Relaxed surfaces of PoTi2O6 (C2)

Miller indices refer to the conventional cell with roughly a = 9.8 Å, b = 3.8 Å, c = 6.9 Å, beta = 117.2°. A slab's termination, or an adsorbate's site, needn't be the most stable one. Unless it was free, the lattice is the bulk crystal's, which may come from another functional.

A (10-1) slab (24 O, 4 Po and 8 Ti atoms), relaxed in r2SCAN:
36
Lattice="3.754 0 0 0 9.1208 0 0 0 26.8939" pbc="T T F"
O 3.725 1.279 7.46
O 1.903 8.183 7.86
O 3.632 4.244 8.177
Ti 0.081 8.725 8.219
Po 2.087 5.764 8.565
Ti 3.696 2.51 8.816
O 0.024 6.831 9.01
O 1.825 2.598 9.279
O 0.07 0.453 9.811
O 1.897 5.172 10.512
O 3.706 2.972 10.876
Ti 1.83 3.088 11.209
O 1.828 7.834 11.553
Po 0.262 0.021 11.881
O 1.797 1.422 12.103
Ti 1.873 6.027 12.253
O 3.732 6.293 12.624
O 1.888 4.154 12.768
O 0.011 8.573 14.126
O 1.855 6.434 14.27
Ti 3.75 6.701 14.641
O 3.674 2.185 14.791
Po 2.139 3.586 15.013
O 3.705 4.894 15.341
Ti 3.707 0.519 15.685
O 1.829 0.635 16.018
O 0.02 7.555 16.381
O 1.947 3.154 17.083
O 3.702 1.009 17.615
O 1.901 5.897 17.884
Ti 1.819 1.097 18.078
Po 0.21 6.964 18.329
Ti 1.958 4.003 18.674
O 1.755 8.484 18.717
O 0.026 4.545 19.034
O 1.848 2.327 19.434

A (001) slab (36 O, 6 Po and 12 Ti atoms), relaxed in r2SCAN with the first 28 atoms held:
54
Lattice="5.2415 0 0 -2.5529 7.0101 0 0 0 33.1938" pbc="T T F"
O 3.147 2.782 11.598
O -0.751 6.287 11.598
O 4.672 0.287 12.827
O 0.775 3.792 12.827
Po 4.116 2.171 13.515
Po 0.219 5.676 13.515
O 2.443 1.142 14.203
O -1.454 4.647 14.203
O 0.004 1.977 15.431
O 1.348 5.482 15.431
Ti 1.692 1.373 15.952
Ti 3.036 4.878 15.952
O 2.765 2.987 16.063
O -1.132 6.492 16.063
O 3.288 0.776 17.13
O -0.61 4.282 17.13
Ti 4.35 2.364 17.242
Ti 0.453 5.869 17.242
O 0.767 1.684 17.762
O 2.112 5.189 17.762
O 3.638 2.694 18.991
O -0.26 6.2 18.991
Po 1.737 1.073 19.679
Po 3.081 4.578 19.679
O 0.064 0.045 20.367
O 1.408 3.55 20.367
O 2.866 0.879 21.596
O -1.031 4.384 21.596
Po 5.151 0.027 7.607
O -0.57 1.885 7.991
O 0.934 6.045 8.022
O -1.566 6.64 9.245
O 2.429 3.174 9.295
Ti 3.998 2.526 9.757
O -0.14 4.106 9.849
Ti 0.24 5.953 9.876
O 3.745 0.605 10.093
O 1.759 5.384 10.921
O 0.471 1.872 10.96
Ti 1.519 3.432 10.985
Ti 0.121 0.03 11.128
Ti 4.587 0.211 22.066
Ti 0.63 3.831 22.208
O 1.689 5.406 22.232
O 0.407 1.901 22.27
O -1.596 6.659 23.099
Ti 1.922 1.322 23.314
O 2.306 3.158 23.348
Ti 3.402 4.752 23.439
O 3.742 0.668 23.94
O -0.244 4.17 23.903
O 1.237 1.208 25.168
O 2.7 5.383 25.202
Po 4.801 0.237 25.583
